Relaxed structures from a DFT study of the gas-phase reaction HfCl4 + cyclo[NHSiH2NHSiH2] → Hf(NHSiH2NHSiH2Cl)Cl3; second reactant: a molecular model of a silazane ring of two Si, surface modeled: silicon nitride

They can include metastable forms and fragments. Learned potentials proposed many of the starting structures.

A free molecule (4 Cl, 6 H, 1 Hf, 2 N and 2 Si atoms, singlet), relaxed in ωB97X-D3(BJ):
15
pbc="F F F"
Hf 1.2 -1.075 -0.966
Cl 3.197 -0.059 -0.208
Cl 1.975 -3.102 -1.859
Cl 0.103 -0.107 -2.829
N 0.016 -1.896 0.483
H -0.152 -2.87 0.682
Si -0.593 -0.578 1.365
H -2.064 -0.398 1.329
H -0.101 -0.433 2.756
N 0.155 0.679 0.345
H 0.934 1.148 0.803
Si -0.892 1.833 -0.458
H -0.12 2.657 -1.4
H -2.031 1.106 -1.036
Cl -1.627 3.095 0.992

The reactants' complex (4 Cl, 6 H, 1 Hf, 2 N and 2 Si atoms, singlet), relaxed in ωB97X-D3(BJ):
15
pbc="F F F"
Hf 0.568 1.802 -0.998
Cl 1.082 2.773 1.095
Cl -1.673 1.219 -1.417
Cl 2.239 0.616 -2.174
Cl 0.639 3.774 -2.269
N -1.228 -1.709 0.706
H -2.072 -2.249 0.77
Si 0.026 -1.663 -0.477
H -0.394 -1.528 -1.884
H 1.076 -2.703 -0.362
N 0.582 -0.141 0.295
H 1.536 -0.163 0.646
Si -0.687 -0.308 1.554
H -1.633 0.821 1.637
H -0.062 -0.542 2.877
